Relaxed crystal structures

Ba3Sr2(O2)4F2 (C2/m), relaxed in r2SCAN:
{"group": "C2/m", "cell": {"a": 7.678, "b": 3.785, "c": 16.787, "beta": 101.04}, "sites": [["Ba", "2a", 0, 0, 0], ["Ba", "4i", 0.318, 0, 0.2046], ["Sr", "4i", 0.6265, 0, 0.3977], ["O", "4i", 0.7355, 0, 0.0813], ["O", "4i", 0.5832, 0, 0.1234], ["O", "4i", 0.0536, 0, 0.2829], ["O", "4i", 0.9125, 0, 0.332], ["F", "4i", 0.3233, 0, 0.4523]]}

Rb2SrXeO6 (Fm-3m), relaxed in r2SCAN:
{"group": "Fm-3m", "cell": {"a": 8.619}, "sites": [["Xe", "4a", 0, 0, 0], ["Sr", "4b", 0.5, 0.5, 0.5], ["Rb", "8c", 0.25, 0.25, 0.25], ["O", "24e", 0.2144, 0, 0]]}

Sr4CuTa3O12 (P21/c), relaxed in r2SCAN:
{"group": "P2_1/n", "cell": {"a": 8.058, "b": 8.04, "c": 8.059, "beta": 89.58}, "sites": [["Cu", "2a", 0, 0, 0], ["Ta", "2d", 0, 0, 0.5], ["Ta", "2c", 0.5, 0, 0.5], ["Ta", "2b", 0.5, 0, 0], ["Sr", "4e", 0.2336, 0.2398, 0.2272], ["Sr", "4e", 0.7369, 0.2531, 0.2402], ["O", "4e", 0.2675, 0.0336, 0.9656], ["O", "4e", 0.9767, 0.2662, 0.0388], ["O", "4e", 0.0356, 0.965, 0.2675], ["O", "4e", 0.2497, 0.4724, 0.9678], ["O", "4e", 0.0308, 0.5313, 0.25], ["O", "4e", 0.5336, 0.2502, 0.9741]]}

Sr4Cu(PO4)3 (I-42d), relaxed in r2SCAN:
{"group": "I-42d", "cell": {"a": 10.326, "c": 10.691}, "sites": [["P", "4a", 0, 0, 0], ["Cu", "4b", 0, 0, 0.5], ["P", "8d", 0.3817, 0.25, 0.125], ["Sr", "16e", 0.0724, 0.3047, 0.9529], ["O", "16e", 0.0853, 0.4104, 0.1687], ["O", "16e", 0.3022, 0.2655, 0.0047], ["O", "16e", 0.1269, 0.5338, 0.8923]]}

LiSr4(PO4)3 (I-42d), relaxed in r2SCAN:
{"group": "I-42d", "cell": {"a": 10.275, "c": 10.569}, "sites": [["P", "4a", 0, 0, 0], ["Li", "4b", 0, 0, 0.5], ["P", "8d", 0.3847, 0.25, 0.125], ["Sr", "16e", 0.0714, 0.3036, 0.9512], ["O", "16e", 0.0867, 0.412, 0.1669], ["O", "16e", 0.3034, 0.2493, 0.0027], ["O", "16e", 0.1259, 0.5304, 0.8746]]}

Sr4Cu(AsO4)3 (I-42d), relaxed in r2SCAN:
{"group": "I-42d", "cell": {"a": 10.618, "c": 10.993}, "sites": [["As", "4a", 0, 0, 0], ["Cu", "4b", 0, 0, 0.5], ["As", "8d", 0.3802, 0.25, 0.125], ["Sr", "16e", 0.0759, 0.3083, 0.9546], ["O", "16e", 0.0941, 0.4047, 0.1661], ["O", "16e", 0.3001, 0.27, 0.9944], ["O", "16e", 0.1171, 0.5332, 0.8952]]}

Sr2Ca2Cu(PO4)3 (I-4), relaxed in r2SCAN:
{"group": "I-4", "cell": {"a": 10.229, "c": 10.487}, "sites": [["P", "2a", 0, 0, 0], ["P", "2c", 0, 0.5, 0.25], ["Cu", "2b", 0, 0, 0.5], ["Cu", "2d", 0, 0.5, 0.75], ["P", "8g", 0.3805, 0.2466, 0.1291], ["Ca", "8g", 0.0839, 0.3182, 0.961], ["Sr", "8g", 0.429, 0.3018, 0.7987], ["O", "8g", 0.0915, 0.4151, 0.1676], ["O", "8g", 0.4744, 0.3761, 0.5808], ["O", "8g", 0.2913, 0.2701, 0.014], ["O", "8g", 0.1908, 0.2747, 0.756], ["O", "8g", 0.1214, 0.5392, 0.9015], ["O", "8g", 0.3687, 0.5308, 0.8562]]}

Sr16CuHf15O45F3 (R3), relaxed in r2SCAN:
{"group": "R3", "cell": {"a": 11.617, "c": 28.255}, "sites": [["Cu", "3a", 0, 0, 0.9716], ["Hf", "3a", 0, 0, 0.2506], ["Hf", "3a", 0, 0, 0.502], ["Hf", "3a", 0, 0, 0.7482], ["Hf", "9b", 0.4997, 0.0002, -0.0001], ["Hf", "9b", 0.5008, 0.0007, 0.2507], ["Hf", "9b", 0.5002, 0.0015, 0.5002], ["Hf", "9b", 0.5095, 0.0112, 0.7532], ["Sr", "3a", 0, 0, 0.1213], ["Sr", "3a", 0, 0, 0.3729], ["Sr", "3a", 0, 0, 0.6238], ["Sr", "3a", 0, 0, 0.868], ["Sr", "9b", 0.5018, 0.009, 0.1271], ["Sr", "9b", 0.5049, 0.0072, 0.3726], ["Sr", "9b", 0.4975, -0.0075, 0.6265], ["Sr", "9b", 0.4977, -0.0027, 0.8787], ["O", "9b", 0.2761, -0.0082, 0.1277], ["O", "9b", 0.7852, 0.0061, 0.1219], ["O", "9b", 0.2934, 0.5047, 0.1245], ["O", "9b", 0.7749, 0.499, 0.1252], ["O", "9b", 0.2839, 0.0038, 0.6239], ["O", "9b", 0.7879, 0.006, 0.623], ["O", "9b", 0.2726, 0.4777, 0.6305], ["O", "9b", 0.7818, 0.4988, 0.6259], ["O", "9b", 0.7197, 0.0039, 0.3733], ["O", "9b", 0.2224, 0.0025, 0.3755], ["F", "9b", 0.7173, 0.5024, 0.3802], ["O", "9b", 0.2174, 0.499, 0.375], ["O", "9b", 0.7204, 0.0024, 0.8732], ["O", "9b", 0.2173, 0.0001, 0.875], ["O", "9b", 0.7133, 0.4983, 0.8747], ["O", "9b", 0.2219, 0.4993, 0.8757]]}

Sr16CuHf15O45F3 (P1), relaxed in r2SCAN:
{"group": "P1", "cell": {"a": 11.539, "b": 11.634, "c": 11.566, "alpha": 59.92, "beta": 60.1, "gamma": 90.03}, "sites": [["Cu", "1a", 0.3032, 0.0852, 0.4377], ["Hf", "1a", 0.7501, 0.0008, 0.4992], ["Hf", "1a", 0.2488, 0.4999, 0.5025], ["Hf", "1a", 0.7463, 0.4937, 0.5049], ["Hf", "1a", 0, 0.2512, 0.5009], ["Hf", "1a", 0.4998, 0.2485, 0.502], ["Hf", "1a", -0.0093, 0.7395, 0.5045], ["Hf", "1a", 0.5109, 0.7439, 0.4967], ["Hf", "1a", 0.2511, 0.0022, -0.0014], ["Hf", "1a", 0.7501, 0.0004, -0.0006], ["Hf", "1a", 0.2496, 0.5002, -0.0001], ["Hf", "1a", 0.7496, 0.4995, 0.0011], ["Hf", "1a", -0.0005, 0.2478, 0.0014], ["Hf", "1a", 0.5015, 0.2497, -0.0016], ["Hf", "1a", -0.005, 0.7414, 0.0166], ["Hf", "1a", 0.5006, 0.7532, -0.0019], ["Sr", "1a", 0.3712, 0.3949, 0.2485], ["Sr", "1a", 0.8708, 0.3844, 0.2515], ["Sr", "1a", 0.3669, 0.8922, 0.2574], ["Sr", "1a", 0.8784, 0.8949, 0.243], ["Sr", "1a", 0.1332, 0.1426, 0.2563], ["Sr", "1a", 0.6217, 0.1357, 0.254], ["Sr", "1a", 0.1351, 0.639, 0.2476], ["Sr", "1a", 0.6243, 0.6365, 0.2463], ["Sr", "1a", 0.1378, 0.106, 0.7352], ["Sr", "1a", 0.6284, 0.1094, 0.7492], ["Sr", "1a", 0.1239, 0.6081, 0.7537], ["Sr", "1a", 0.6237, 0.6089, 0.7578], ["Sr", "1a", 0.3673, 0.3585, 0.7541], ["Sr", "1a", 0.8721, 0.355, 0.7541], ["Sr", "1a", 0.371, 0.8595, 0.7467], ["Sr", "1a", 0.877, 0.8674, 0.7442], ["O", "1a", 0.4233, 0.1109, 0.2327], ["O", "1a", 0.9109, 0.1164, 0.2507], ["O", "1a", 0.4032, 0.619, 0.2505], ["O", "1a", 0.9153, 0.615, 0.2534], ["O", "1a", 0.0896, 0.3754, 0.2484], ["O", "1a", 0.5909, 0.3672, 0.2499], ["O", "1a", 0.0913, 0.8632, 0.2524], ["O", "1a", 0.5883, 0.8687, 0.2508], ["O", "1a", 0.0925, 0.3853, 0.7515], ["O", "1a", 0.5861, 0.3885, 0.7469], ["F", "1a", 0.0799, 0.8727, 0.7621], ["O", "1a", 0.591, 0.8818, 0.7494], ["O", "1a", 0.4119, 0.1398, 0.7516], ["O", "1a", 0.9108, 0.1303, 0.7515], ["O", "1a", 0.4102, 0.6305, 0.7476], ["O", "1a", 0.9108, 0.6408, 0.7494], ["O", "1a", 0.3371, 0.1256, 0.0361], ["O", "1a", 0.8383, 0.1222, 0.0388], ["O", "1a", 0.3437, 0.6253, 0.0316], ["O", "1a", 0.8425, 0.6193, 0.0406], ["O", "1a", 0.3718, 0.373, 0.0387], ["O", "1a", 0.874, 0.3739, 0.0335], ["O", "1a", 0.3743, 0.8757, 0.035], ["O", "1a", 0.8725, 0.87, 0.0371], ["O", "1a", 0.1199, 0.4132, 0.4698], ["O", "1a", 0.6297, 0.4157, 0.4576], ["F", "1a", 0.1171, 0.9083, 0.4625], ["O", "1a", 0.6215, 0.9095, 0.4663], ["O", "1a", 0.1524, 0.1674, 0.4618], ["O", "1a", 0.663, 0.1614, 0.4648], ["O", "1a", 0.1584, 0.662, 0.4722], ["O", "1a", 0.6692, 0.6655, 0.4555], ["O", "1a", 0.3773, 0.0847, 0.5545], ["O", "1a", 0.8724, 0.0912, 0.5357], ["O", "1a", 0.3789, 0.5909, 0.5321], ["O", "1a", 0.8705, 0.5838, 0.544], ["O", "1a", 0.3407, 0.3428, 0.5328], ["O", "1a", 0.834, 0.3375, 0.5422], ["F", "1a", 0.3375, 0.8242, 0.544], ["O", "1a", 0.8397, 0.8393, 0.5362], ["O", "1a", 0.1568, 0.3758, 0.9677], ["O", "1a", 0.6616, 0.3832, 0.957], ["O", "1a", 0.16, 0.8784, 0.9605], ["O", "1a", 0.6613, 0.8764, 0.9629], ["O", "1a", 0.1237, 0.124, 0.9636], ["O", "1a", 0.6348, 0.1331, 0.9508], ["O", "1a", 0.1312, 0.6328, 0.9563], ["O", "1a", 0.626, 0.627, 0.9689]]}
